Relaxed structures: Pbcn W2C(111) on I-42d SiO2(001)

2 cells of W2C(111) on 4 of SiO2(001), with [10-1] along [110]; the film is strained by +1.2% and −3.7% in the plane and +1.5% along its normal. The learned potential PET-MAD placed the film on the substrate, for up to three pairs of terminations. DFT then relaxed up to 6 Å on each side of the interface, with the rest of the substrate held and the rest of the film rigid, and the same atoms of each slab alone.

The interface (32 C, 80 O, 40 Si and 64 W atoms), relaxed in r2SCAN+rVV10:
216
Lattice="4.8856 4.8856 0 -9.7713 9.7713 0 0 0 43.2" pbc="T T F"
O -2.706 3.161 6.663
O 2.179 3.161 6.663
O -7.592 8.046 6.663
O -2.706 8.046 6.663
Si -2.2 4.274 7.55
Si 2.685 4.274 7.55
Si -7.086 9.159 7.55
Si -2.2 9.159 7.55
O -0.682 4.529 7.966
O 4.204 4.529 7.966
O -5.567 9.415 7.966
O -0.682 9.414 7.966
O -3.099 5.303 8.41
O 1.787 5.303 8.41
O -7.985 10.188 8.41
O -3.099 10.188 8.41
Si -4.553 5.085 9.089
Si 0.332 5.085 9.089
Si -9.439 9.971 9.089
Si -4.553 9.971 9.089
O -0.257 1.563 9.705
O -5.143 6.449 9.705
O -0.257 6.449 9.705
O -5.143 11.335 9.705
O 0.553 3.999 10.264
O -4.333 8.884 10.264
O 0.553 8.884 10.264
O -4.333 13.77 10.264
Si 0.057 2.606 10.898
Si -4.828 7.492 10.898
Si 0.057 7.491 10.898
Si -4.828 12.377 10.898
O 1.199 1.95 11.829
O -1.257 2.931 11.765
O -3.686 6.836 11.829
O 1.199 6.835 11.829
O -6.142 7.817 11.765
O -1.257 7.817 11.765
O -3.686 11.721 11.829
O -6.142 12.702 11.765
Si -2.443 2.443 12.731
Si 2.443 2.443 12.731
Si -7.328 7.328 12.731
Si -2.443 7.328 12.731
O -2.97 3.664 13.643
O 1.916 3.664 13.643
O -1.916 6.107 13.643
O 2.97 6.107 13.643
O -7.856 8.55 13.643
O -2.97 8.55 13.643
O -6.801 10.993 13.643
O -1.916 10.993 13.643
Si -2.443 4.886 14.556
Si 2.443 4.886 14.556
Si -7.328 9.771 14.556
Si -2.443 9.771 14.556
O -1.221 4.359 15.468
O 3.664 4.358 15.468
O -3.664 5.413 15.468
O 1.221 5.413 15.468
O -6.107 9.244 15.468
O -1.221 9.244 15.468
O -8.55 10.299 15.468
O -3.664 10.299 15.468
Si 0 0 16.38
Si -4.886 4.886 16.38
Si 0 4.886 16.38
Si -4.886 9.771 16.38
O -0.527 1.221 17.292
O 0.527 3.664 17.292
O -5.413 6.107 17.292
O -0.527 6.107 17.292
O -4.358 8.55 17.292
O 0.527 8.55 17.292
O -5.413 10.993 17.292
O -4.358 13.435 17.292
Si 0 2.443 18.204
Si -4.886 7.329 18.204
Si 0 7.328 18.204
Si -4.886 12.214 18.204
O -6.126 7.931 19.027
O -3.628 11.662 19.042
O 1.254 1.966 19.103
O 1.243 6.764 19.088
O -1.197 2.888 19.186
O -3.695 6.947 19.209
O -1.199 7.8 19.169
O -6.056 12.682 19.194
Si -7.388 7.524 19.915
Si 2.41 2.545 20.063
Si 2.384 7.386 20.057
Si -2.47 7.5 20.117
O -3.107 3.869 20.649
O -7.999 8.857 20.567
O 1.981 3.905 20.796
O -2.762 8.86 20.926
O -2.05 11.373 21.052
O -2.222 6.331 21.187
O 2.784 6.335 21.244
O -7.066 11.229 21.21
Si -2.857 4.979 21.796
Si -7.628 9.839 21.792
Si -2.826 10.196 21.814
Si 2.229 4.986 21.951
O -4.346 10.481 22.25
O -4.277 5.186 22.538
O -9.022 10.031 22.6
O 0.814 5.299 22.654
O -1.744 4.432 22.801
O -6.525 9.219 22.776
O 0.218 2.785 23.221
O 3.237 4.373 23.165
O -1.995 10.185 23.256
Si -0.273 4.363 23.466
O -4.185 8.238 23.541
Si -5.111 9.657 23.488
Si -4.924 14.025 23.694
Si -0.34 10.098 23.863
O -4.084 12.652 23.916
O -0.705 8.473 24.277
W -0.083 2.075 24.946
W -2.72 8.999 24.909
C 4.718 4.956 25.429
W 2.547 4.993 25.546
W -4.854 7.306 25.455
W -3.069 12.104 25.541
C 0.908 6.273 25.601
C -6.532 8.648 25.642
C -2.757 7.201 25.712
W -0.444 4.768 25.911
W -5.156 10.151 26.05
W -2.623 2.834 26.181
W -0.669 7.527 26.248
C -6.667 11.511 26.362
C 0.691 9.036 26.533
W -8.001 9.917 26.489
C -3.002 10.214 26.482
C -0.556 2.85 26.741
W -5.29 12.992 26.842
W -2.851 5.623 26.903
W 1.56 2.967 26.998
W -0.939 10.266 27.067
W -0.814 1.012 27.598
W -3.252 8.415 27.591
W 1.298 5.753 27.85
W -6.079 8.187 27.812
W -3.448 11.201 28.327
W -1 3.839 28.507
W 0.878 8.484 28.604
W -6.428 10.953 28.599
C 1.089 3.925 28.837
C -6.289 6.379 28.837
C -5.029 12.498 28.836
C -2.61 5.141 28.907
W -1.241 6.706 29.137
W -8.542 9.156 29.116
W -4.233 6.369 29.423
W 3.11 3.914 29.451
C -0.407 0.59 29.64
C -2.866 7.913 29.634
C 0.816 6.709 29.67
C -6.507 9.166 29.655
W 0.959 2.149 29.923
W -1.511 9.469 29.894
W 2.884 6.742 30.135
W -4.459 9.209 30.11
W 0.635 4.906 30.676
W -6.694 7.349 30.676
W -2.265 4.68 30.901
W -4.707 12.008 30.901
W 0.372 7.717 31.457
W -6.957 10.16 31.457
W 4.726 5.001 31.678
W -2.603 7.444 31.678
C 1.211 1.667 31.913
C -2.452 2.88 31.916
C -1.232 8.996 31.913
C -4.894 10.208 31.916
W 2.606 3.204 32.167
W -4.723 5.647 32.167
W -0.429 2.87 32.5
W -2.871 10.198 32.5
C 0.966 4.406 32.718
C -2.707 5.674 32.738
C -6.362 6.849 32.718
C -5.15 13.002 32.738
W 2.315 5.971 32.95
W -5.014 8.414 32.95
W -0.629 5.699 33.123
W -7.957 8.141 33.123
W -2.861 3.877 33.755
W -5.304 11.205 33.755
W -0.876 8.543 33.94
W -8.205 10.986 33.94
W 4.103 4.224 34.578
W -3.225 6.667 34.578
W 1.177 3.961 34.775
W -6.151 6.404 34.775
C -1.075 6.709 34.862
C -8.403 9.152 34.862
W -0.953 2.106 35.218
C 2.558 5.432 35.164
C -4.77 7.875 35.164
W -3.396 9.434 35.218
W 1.022 6.772 35.401
W -6.307 9.215 35.401
W -1.212 4.896 35.801
W -3.655 12.224 35.801
C 1.046 2.279 35.966
C -2.487 3.329 36.007
W -4.17 4.589 36.011
C -1.397 9.607 35.966
C -4.93 10.658 36.007
W -6.613 11.917 36.011
W -1.48 7.69 36.526
W -8.809 10.133 36.526

The strained slab of Pbcn W2C(111) alone (32 C and 64 W atoms), relaxed in r2SCAN+rVV10:
96
Lattice="4.8856 4.8856 0 -9.7713 9.7713 0 0 0 25.6" pbc="T T F"
W -0.211 1.888 7.075
W -2.654 9.217 7.075
C 0.796 6.262 7.53
C -6.532 8.705 7.53
C 4.585 4.855 7.588
W 2.445 4.954 7.601
C -2.743 7.298 7.588
W -4.883 7.397 7.601
W -0.489 4.698 7.822
W -2.931 12.026 7.822
W -2.717 2.828 8.149
W -5.16 10.156 8.149
W -0.73 7.434 8.425
C 0.611 9.037 8.387
W -8.059 9.877 8.425
C -6.717 11.48 8.387
C -0.654 2.851 8.717
C -3.097 10.179 8.717
W -2.9 5.628 8.857
W -5.343 12.957 8.857
W 1.491 2.913 8.988
W -0.952 10.241 8.988
W -0.837 1.019 9.633
W -3.28 8.348 9.633
W 1.233 5.712 9.835
W -6.096 8.155 9.835
W -1.018 3.878 10.453
W -3.461 11.207 10.453
W 0.906 8.477 10.592
W -6.422 10.919 10.592
C 1.058 3.9 10.839
C -6.271 6.343 10.839
C -2.622 5.164 10.871
C -5.065 12.493 10.871
W -1.243 6.715 11.117
W -8.571 9.158 11.117
W 3.083 3.901 11.472
W -4.245 6.344 11.472
C -0.443 0.579 11.668
C 0.798 6.711 11.67
C -2.886 7.907 11.668
C -6.53 9.154 11.67
W 0.942 2.13 11.928
W -1.5 9.459 11.928
W 2.851 6.751 12.147
W -4.478 9.194 12.147
W 0.619 4.901 12.69
W -6.709 7.344 12.69
W -2.28 4.675 12.915
W -4.723 12.003 12.915
W 0.356 7.712 13.471
W -6.972 10.155 13.471
W 4.711 4.996 13.692
W -2.618 7.439 13.692
C 1.196 1.663 13.927
C -2.467 2.875 13.93
C -1.247 8.991 13.927
C -4.91 10.203 13.93
W 2.59 3.199 14.181
W -4.738 5.642 14.181
W -0.444 2.865 14.514
W -2.887 10.194 14.514
C 0.951 4.401 14.732
C -6.378 6.844 14.732
C -2.722 5.669 14.752
C -5.165 12.997 14.752
W 2.3 5.966 14.964
W -5.029 8.409 14.964
W -0.644 5.694 15.137
W -7.972 8.137 15.137
W -2.876 3.872 15.77
W -5.319 11.2 15.77
W -0.891 8.538 15.954
W -8.22 10.981 15.954
W 4.088 4.219 16.592
W -3.24 6.662 16.592
W 1.162 3.956 16.789
W -6.166 6.399 16.789
C -1.09 6.704 16.876
C -8.418 9.147 16.876
W -0.968 2.101 17.233
C 2.543 5.427 17.178
C -4.785 7.87 17.178
W -3.411 9.43 17.233
W 1.007 6.767 17.415
W -6.322 9.21 17.415
W -1.227 4.891 17.816
W -3.67 12.22 17.816
C 1.031 2.274 17.981
C -2.502 3.324 18.021
W -4.185 4.584 18.025
C -1.412 9.603 17.981
C -4.945 10.653 18.021
W -6.628 11.912 18.025
W -1.496 7.685 18.54
W -8.824 10.128 18.54

The interface (32 C, 80 O, 40 Si and 64 W atoms), relaxed in r2SCAN+rVV10:
216
Lattice="4.8856 4.8856 0 -9.7713 9.7713 0 0 0 43.2" pbc="T T F"
O -2.706 3.161 6.746
O 2.179 3.161 6.746
O -7.592 8.046 6.746
O -2.706 8.046 6.746
Si -2.2 4.274 7.633
Si 2.685 4.274 7.633
Si -7.086 9.159 7.633
Si -2.2 9.159 7.633
O -0.682 4.529 8.048
O 4.204 4.529 8.048
O -5.567 9.415 8.048
O -0.682 9.414 8.048
O -3.099 5.303 8.492
O 1.787 5.303 8.492
O -7.985 10.188 8.492
O -3.099 10.188 8.492
Si -4.553 5.085 9.171
Si 0.332 5.085 9.171
Si -9.439 9.971 9.171
Si -4.553 9.971 9.171
O -0.257 1.563 9.787
O -5.143 6.449 9.787
O -0.257 6.449 9.787
O -5.143 11.335 9.787
O 0.553 3.999 10.347
O -4.333 8.884 10.347
O 0.553 8.884 10.347
O -4.333 13.77 10.347
Si 0.057 2.606 10.98
Si -4.828 7.492 10.98
Si 0.057 7.491 10.98
Si -4.828 12.377 10.98
O -1.257 2.931 11.847
O -6.142 7.817 11.847
O -1.257 7.817 11.847
O -6.142 12.702 11.847
O 1.199 1.95 11.911
O -3.686 6.836 11.911
O 1.199 6.835 11.911
O -3.686 11.721 11.911
Si -2.443 2.443 12.813
Si 2.443 2.443 12.813
Si -7.328 7.328 12.813
Si -2.443 7.328 12.813
O -2.97 3.664 13.726
O 1.916 3.664 13.726
O -1.916 6.107 13.726
O 2.97 6.107 13.726
O -7.856 8.55 13.726
O -2.97 8.55 13.726
O -6.801 10.993 13.726
O -1.916 10.993 13.726
Si -2.443 4.886 14.638
Si 2.443 4.886 14.638
Si -7.328 9.771 14.638
Si -2.443 9.771 14.638
O -1.221 4.359 15.55
O 3.664 4.358 15.55
O -3.664 5.413 15.55
O 1.221 5.413 15.55
O -6.107 9.244 15.55
O -1.221 9.244 15.55
O -8.55 10.299 15.55
O -3.664 10.299 15.55
Si 0 0 16.462
Si -4.886 4.886 16.462
Si 0 4.886 16.462
Si -4.886 9.771 16.462
O -0.527 1.221 17.375
O 0.527 3.664 17.375
O -5.413 6.107 17.375
O -0.527 6.107 17.375
O -4.358 8.55 17.375
O 0.527 8.55 17.375
O -5.413 10.993 17.375
O -4.358 13.435 17.375
Si 0 2.443 18.287
Si -4.886 7.329 18.287
Si 0 7.328 18.287
Si -4.886 12.214 18.287
O -6.14 12.887 19.046
O 1.252 6.769 19.149
O -1.227 2.956 19.177
O -3.655 6.834 19.211
O -3.706 11.713 19.244
O 1.211 2.021 19.265
O -1.176 7.712 19.325
O -6.108 7.764 19.25
Si -2.483 2.521 20.072
Si 2.481 2.629 20.051
Si -7.425 7.487 20.144
Si -2.495 7.366 20.198
O -7.909 8.908 20.739
O -3.017 3.87 20.765
O -2.94 8.776 20.873
O -6.632 11.229 20.92
O 2.072 3.863 21.009
O 2.845 6.363 21.22
O -2.282 11.32 21.34
O -2.287 6.292 21.395
Si -7.187 9.966 21.735
Si -2.33 9.835 21.928
Si -2.391 4.768 21.951
Si 2.692 4.973 22.004
O -0.845 4.282 22.276
O -5.827 9.272 22.266
O -0.876 9.465 22.441
O 4.082 4.584 22.676
O -8.184 10.532 22.879
O 1.632 5.101 23.247
O -3.404 9.677 23.214
O -3.318 4.508 23.258
Si -4.835 8.776 23.405
O -3.632 13.006 23.39
Si 0.165 4.409 23.568
O -4.767 7.206 23.676
O -0.247 7.363 23.728
Si -9.303 9.609 23.687
Si 0.01 9.047 23.763
O 0.555 2.898 24.179
W -0.698 6.161 25.091
W -3.047 12.659 25.123
W -3.534 10.105 25.36
W -1.066 2.966 25.461
W -5.32 7.837 25.643
C 3.274 3.795 25.916
W 1.905 5.507 25.888
W 1.753 2.475 26.092
C 1.98 7.563 26.14
C -4.066 6.214 26.159
W -0.666 9.725 26.167
W -0.08 0.184 26.342
C -5.302 9.893 26.278
W -2.583 7.535 26.677
W -5.351 11.955 26.8
W -2.848 4.641 26.851
C -0.095 2.23 27.02
C -3.711 13.286 26.976
C -1.267 5.984 27.097
C -2.538 9.619 27.067
W -7.082 9.839 27.249
W 0.308 7.378 27.308
W 0.012 4.412 27.466
W -2.444 11.664 27.585
W -1.871 2.057 28.057
W -4.338 9.397 28.088
W 2.771 4.143 28.175
W -4.611 6.653 28.311
W 0.925 1.88 28.803
W -1.54 9.173 28.897
W -4.264 13.557 28.985
W -1.801 6.266 29.09
C 0.989 3.927 29.273
C -0.208 7.603 29.337
C -7.577 10.044 29.273
C -1.488 11.234 29.363
W -6.023 11.426 29.549
W -3.542 4.097 29.581
W 0.985 5.955 29.897
W -6.387 8.411 29.894
C -2.348 2.449 30.098
C -3.589 6.147 30.111
C -4.836 9.776 30.11
C -6.02 13.463 30.072
W -0.805 3.812 30.378
W -3.303 11.143 30.374
W 3.812 5.728 30.561
W -3.522 8.199 30.59
W 1.957 3.497 31.13
W -5.371 5.94 31.13
W -0.712 7.927 31.355
W -8.041 10.37 31.355
W -2.564 5.675 31.922
W -5.007 13.003 31.922
W 2.057 7.595 32.128
W -5.272 10.038 32.128
C -0.071 0.416 32.365
C -1.293 4.087 32.395
C -2.514 7.744 32.365
C -3.736 11.415 32.395
W 0.24 5.478 32.62
W -7.089 7.921 32.62
W -0.088 2.443 32.941
W -2.53 9.772 32.941
C 1.46 3.829 33.146
C -5.869 6.272 33.146
C 0.282 7.494 33.179
C -7.046 9.937 33.179
W 3.013 5.182 33.393
W -4.315 7.625 33.393
W -4.554 4.673 33.601
W -6.997 12.001 33.601
W -1.516 7.354 34.207
W -8.844 9.797 34.207
W -1.797 4.37 34.468
W -4.24 11.699 34.468
W 1.263 7.035 34.996
W -6.065 9.478 34.996
W 1.045 4.038 35.18
W -6.284 6.481 35.18
W -0.803 1.923 35.623
C -3.52 4.19 35.557
C 2.477 5.479 35.615
C -4.851 7.921 35.615
W -3.246 9.251 35.623
C -5.963 11.518 35.557
W 3.793 3.862 35.751
W -3.536 6.305 35.751
W -0.537 8.976 36.158
W -7.866 11.419 36.158
C -0.715 3.879 36.31
C -3.158 11.207 36.31
W -0.793 5.931 36.371
W -8.122 8.374 36.371
C -2.065 7.615 36.454
C -9.393 10.058 36.454

The strained slab of Pbcn W2C(111) alone (32 C and 64 W atoms), relaxed in r2SCAN+rVV10:
96
Lattice="4.8856 4.8856 0 -9.7713 9.7713 0 0 0 25.6" pbc="T T F"
W -0.51 5.198 7.129
W -2.953 12.526 7.128
W -1.153 2.739 7.427
W -3.596 10.067 7.427
W 1.918 5.366 7.941
W -5.411 7.809 7.941
C 3.247 3.721 7.971
C -4.081 6.164 7.971
C 1.855 7.463 8.037
C -5.473 9.905 8.037
W 1.674 2.45 8.226
W -0.769 9.779 8.226
W 4.694 5.073 8.562
W -2.635 7.516 8.562
W -2.943 4.582 8.792
W -5.385 11.91 8.792
C -1.312 5.952 8.864
C -3.755 13.281 8.864
C -0.179 2.234 9.098
C -2.621 9.562 9.098
W 0.192 7.365 9.273
W -7.136 9.808 9.273
W -0.117 4.333 9.557
W -2.559 11.661 9.557
W -1.97 2.046 10.079
W -4.412 9.375 10.079
W 2.694 4.09 10.27
W -4.634 6.533 10.27
W 0.853 1.824 10.868
W -1.59 9.153 10.868
W -1.846 6.184 10.982
W -4.289 13.513 10.982
C 0.926 3.879 11.334
C -0.282 7.562 11.303
C -7.611 10.004 11.303
C -1.516 11.208 11.334
W -3.601 4.054 11.532
W -6.044 11.383 11.532
W 0.902 5.936 11.919
W -6.426 8.379 11.919
C -3.596 6.095 12.088
C 2.465 7.294 12.11
C -4.863 9.737 12.11
C -6.038 13.424 12.088
W -0.877 3.785 12.378
W -3.32 11.114 12.378
W 3.761 5.701 12.569
W -3.567 8.144 12.569
W 1.927 3.472 13.13
W -5.402 5.915 13.13
W -0.743 7.901 13.354
W -8.071 10.344 13.354
W -2.594 5.649 13.921
W -5.037 12.978 13.921
W 2.026 7.57 14.128
W -5.302 10.012 14.128
C -0.101 0.39 14.364
C -1.323 4.061 14.395
C -2.544 7.719 14.364
C -3.766 11.39 14.395
W 0.209 5.453 14.619
W -7.119 7.895 14.619
W -0.118 2.418 14.941
W -2.561 9.746 14.941
C 1.429 3.804 15.146
C -5.899 6.246 15.146
C 0.252 7.469 15.178
C -7.077 9.912 15.178
W 2.983 5.156 15.392
W -4.346 7.599 15.392
W -4.585 4.647 15.601
W -7.028 11.976 15.601
W -1.546 7.328 16.207
W -8.875 9.771 16.207
W -1.828 4.345 16.468
W -4.271 11.673 16.468
W 1.233 7.009 16.995
W -6.096 9.452 16.995
W 1.014 4.012 17.18
W -6.314 6.455 17.18
W -0.834 1.897 17.623
C -3.551 4.164 17.557
C 2.447 5.453 17.615
C -4.882 7.896 17.615
W -3.277 9.226 17.623
C -5.994 11.493 17.557
W 3.762 3.837 17.75
W -3.566 6.28 17.75
W -0.568 8.95 18.158
W -7.896 11.393 18.158
C -0.746 3.853 18.31
C -3.189 11.182 18.31
W -0.824 5.906 18.371
W -8.152 8.348 18.371
C -2.095 7.589 18.453
C -9.424 10.032 18.453

The interface (32 C, 80 O, 40 Si and 64 W atoms), relaxed in r2SCAN+rVV10:
216
Lattice="4.8856 4.8856 0 -9.7713 9.7713 0 0 0 43.2" pbc="T T F"
O -2.706 3.161 6.615
O 2.179 3.161 6.615
O -7.592 8.046 6.615
O -2.706 8.046 6.615
Si -2.2 4.274 7.502
Si 2.685 4.274 7.502
Si -7.086 9.159 7.502
Si -2.2 9.159 7.502
O -0.682 4.529 7.917
O 4.204 4.529 7.917
O -5.567 9.415 7.917
O -0.682 9.414 7.917
O -3.099 5.303 8.361
O 1.787 5.303 8.361
O -7.985 10.188 8.361
O -3.099 10.188 8.361
Si -4.553 5.085 9.04
Si 0.332 5.085 9.04
Si -9.439 9.971 9.04
Si -4.553 9.971 9.04
O -0.257 1.563 9.656
O -5.143 6.449 9.656
O -0.257 6.449 9.656
O -5.143 11.335 9.656
O 0.553 3.999 10.216
O -4.333 8.884 10.216
O 0.553 8.884 10.216
O -4.333 13.77 10.216
Si 0.057 2.606 10.849
Si -4.828 7.492 10.849
Si 0.057 7.491 10.849
Si -4.828 12.377 10.849
O -1.257 2.931 11.716
O -6.142 7.817 11.716
O -1.257 7.817 11.716
O -6.142 12.702 11.716
O 1.199 1.95 11.78
O -3.686 6.836 11.78
O 1.199 6.835 11.78
O -3.686 11.721 11.78
Si -2.443 2.443 12.682
Si 2.443 2.443 12.682
Si -7.328 7.328 12.682
Si -2.443 7.328 12.682
O -2.97 3.664 13.595
O 1.916 3.664 13.595
O -1.916 6.107 13.595
O 2.97 6.107 13.595
O -7.856 8.55 13.595
O -2.97 8.55 13.595
O -6.801 10.993 13.595
O -1.916 10.993 13.595
Si -2.443 4.886 14.507
Si 2.443 4.886 14.507
Si -7.328 9.771 14.507
Si -2.443 9.771 14.507
O -1.221 4.359 15.419
O 3.664 4.358 15.419
O -3.664 5.413 15.419
O 1.221 5.413 15.419
O -6.107 9.244 15.419
O -1.221 9.244 15.419
O -8.55 10.299 15.419
O -3.664 10.299 15.419
Si 0 0 16.331
Si -4.886 4.886 16.331
Si 0 4.886 16.331
Si -4.886 9.771 16.331
O -0.527 1.221 17.244
O 0.527 3.664 17.244
O -5.413 6.107 17.244
O -0.527 6.107 17.244
O -4.358 8.55 17.244
O 0.527 8.55 17.244
O -5.413 10.993 17.244
O -4.358 13.435 17.244
Si 0 2.443 18.156
Si -4.886 7.329 18.156
Si 0 7.328 18.156
Si -4.886 12.214 18.156
O -3.672 6.723 19.023
O 1.214 6.797 19.035
O -1.254 7.906 18.977
O -6.091 7.994 18.993
O 1.22 1.95 19.119
O -1.211 2.863 19.142
O -3.643 11.817 19.117
O -6.096 12.624 19.153
Si -2.481 7.387 19.873
Si -2.552 2.561 19.987
Si -7.228 7.386 19.955
Si 2.424 2.434 20.095
O -3.04 3.965 20.606
O -3.127 8.67 20.614
O -1.681 10.942 20.578
O 1.964 3.76 20.912
O -1.87 6.312 20.902
O -7.553 8.468 21.11
O 2.436 6.404 21.191
O -6.963 11.031 21.165
Si -2.249 9.727 21.455
Si -2.479 5.041 21.669
Si 2.351 4.978 21.91
O -0.95 8.899 21.98
Si -7.043 9.676 22.058
O 3.867 4.84 22.421
O -1.244 4.383 22.498
O -3.773 5.555 22.534
O -3.2 10.38 22.575
O -5.609 9.32 22.776
O 1.232 4.997 23.109
Si 0.083 9.289 23.171
O -8.221 9.818 23.228
O -4.935 12.463 23.387
Si -4.879 14.094 23.545
O 0.492 2.534 23.603
Si -0.065 4.095 23.566
O 1.322 8.276 23.681
Si -4.319 9.91 23.662
O -3.174 8.832 24.541
W 1.309 1.746 25.17
W -5.202 11.726 25.197
W -2.926 4.202 25.317
C -0.794 4.313 25.316
C -4.519 5.638 25.411
W -1.109 9.072 25.412
C 2.752 3.183 25.496
C -3.208 11.708 25.536
W 4.112 4.769 25.962
W -3.272 7.175 25.991
C 2.451 6.034 26.169
C -1.136 7.186 26.153
C -8.421 9.717 26.21
W 1.194 4.407 26.267
W -6.211 6.774 26.256
C -4.959 8.39 26.388
W -0.999 2.592 26.635
W -3.53 9.901 26.62
W -6.439 9.743 26.793
W 0.866 7.248 26.852
W -1.297 5.403 27.237
W -3.792 12.81 27.311
W -4.27 5.128 27.624
W -6.65 12.503 27.59
W 0.846 0.867 28.126
W -1.645 8.122 28.135
W 2.714 5.5 28.409
W -4.561 7.896 28.434
C -0.782 2.147 28.628
C 0.407 8.213 28.629
C -3.213 9.461 28.619
C -6.877 10.693 28.589
W -1.855 11.008 28.84
W 0.614 3.675 28.865
W -2.414 3.385 29.154
W -4.834 10.701 29.152
C -1.023 4.907 29.337
C 2.646 3.693 29.413
C -4.697 6.101 29.441
C -3.466 12.257 29.364
W 0.339 6.423 29.654
W -6.988 8.899 29.658
W -2.611 6.162 29.88
W -5.071 13.487 29.888
W -0.006 9.195 30.424
W -7.312 11.647 30.406
W -0.441 1.659 30.65
W -2.884 8.988 30.65
W 2.197 4.696 31.206
W -5.131 7.139 31.206
W -0.767 4.424 31.418
W -3.21 11.753 31.418
C 4.258 4.739 31.677
C 0.594 5.975 31.67
C -3.07 7.182 31.677
C -6.735 8.418 31.67
W 1.977 7.514 31.919
W -5.351 9.957 31.919
W -1.042 7.187 32.246
W -8.37 9.629 32.246
C -0.87 2.627 32.445
C -3.313 9.956 32.445
C 0.35 8.725 32.475
C -6.979 11.168 32.475
W -3.187 5.4 32.738
W -5.629 12.729 32.738
W 1.2 2.69 32.902
W -1.243 10.018 32.902
W 3.832 5.737 33.507
W -3.497 8.18 33.507
W 0.941 5.507 33.695
W -6.387 7.949 33.695
W -1.355 3.659 34.214
W -3.798 10.987 34.214
W 0.507 8.257 34.549
W -6.821 10.699 34.549
C 0.738 3.712 34.685
C -1.705 11.041 34.685
C -2.964 4.898 34.828
C -5.406 12.227 34.828
W -1.58 6.502 35.011
W -8.908 8.945 35.011
W 2.803 3.77 35.175
W -4.525 6.213 35.175
W 0.605 1.867 35.55
W -1.837 9.195 35.55
C 0.429 6.535 35.693
C -6.899 8.978 35.693
C 4.142 5.235 35.758
W 2.518 6.574 35.831
C -3.186 7.678 35.758
W -4.811 9.017 35.831
W 0.138 4.679 36.352
W -2.305 12.007 36.352
W -2.326 4.151 36.635
W -4.769 11.48 36.635

The strained slab of Pbcn W2C(111) alone (32 C and 64 W atoms), relaxed in r2SCAN+rVV10:
96
Lattice="4.8856 4.8856 0 -9.7713 9.7713 0 0 0 25.6" pbc="T T F"
C 2.68 3.371 7.128
C -4.648 5.814 7.128
C -0.898 4.45 7.244
W -2.945 4.529 7.237
C -3.341 11.778 7.244
W -5.387 11.857 7.237
W 1.331 1.822 7.459
W -1.112 9.151 7.459
W 3.979 4.861 7.796
W -3.349 7.304 7.796
C 2.353 6.156 7.933
C -4.976 8.599 7.933
W 1.032 4.52 7.994
W -6.296 6.963 7.994
C -1.213 7.236 8.005
C -8.541 9.679 8.005
W -1.077 2.689 8.437
W -3.519 10.018 8.437
W 0.819 7.377 8.605
W -6.509 9.819 8.605
W -1.458 5.51 9.135
W -3.9 12.838 9.135
W -4.382 5.271 9.409
W -6.825 12.599 9.409
W 0.766 0.922 9.985
W -1.677 8.25 9.985
W 2.688 5.586 10.172
W -4.641 8.029 10.172
C -0.834 2.246 10.441
C 0.378 8.338 10.42
C -3.277 9.574 10.441
C -6.951 10.78 10.42
W 0.528 3.809 10.668
W -1.915 11.138 10.668
W -2.476 3.46 11.002
W -4.919 10.789 11.002
C 2.575 3.807 11.23
C -1.098 5.012 11.188
C -4.754 6.25 11.23
C -3.541 12.341 11.188
W 0.272 6.554 11.481
W -7.057 8.996 11.481
W -2.693 6.256 11.718
W -5.136 13.585 11.718
W -0.069 9.326 12.233
W -7.398 11.769 12.233
W -0.508 1.774 12.468
W -2.951 9.103 12.468
W 2.13 4.811 13.024
W -5.198 7.254 13.024
W -0.834 4.539 13.237
W -3.277 11.868 13.237
C 4.191 4.854 13.495
C 0.527 6.09 13.488
C -3.138 7.297 13.495
C -6.802 8.533 13.488
W 1.91 7.629 13.738
W -5.418 10.072 13.738
W -1.109 7.302 14.064
W -8.437 9.745 14.064
C -0.937 2.742 14.263
C 0.283 8.84 14.293
C -3.38 10.071 14.263
C -7.046 11.283 14.293
W -3.254 5.516 14.556
W -5.696 12.844 14.556
W 1.133 2.805 14.72
W -1.31 10.133 14.72
W 3.765 5.852 15.325
W -3.564 8.295 15.325
W 0.874 5.622 15.513
W -6.454 8.065 15.513
W -1.422 3.774 16.032
W -3.865 11.102 16.032
W 0.44 8.372 16.368
W -6.888 10.814 16.368
C 0.671 3.828 16.503
C -1.772 11.156 16.503
C -3.031 5.013 16.646
C -5.473 12.342 16.646
W -1.647 6.617 16.829
W -8.975 9.06 16.829
W 2.736 3.885 16.993
W -4.592 6.328 16.993
W 0.538 1.982 17.369
W -1.904 9.31 17.369
C 0.363 6.65 17.511
C -6.966 9.093 17.511
C 4.075 5.35 17.576
W 2.451 6.689 17.649
C -3.253 7.793 17.576
W -4.878 9.132 17.649
W 0.071 4.794 18.17
W -2.372 12.122 18.17
W -2.393 4.266 18.453
W -4.836 11.595 18.453
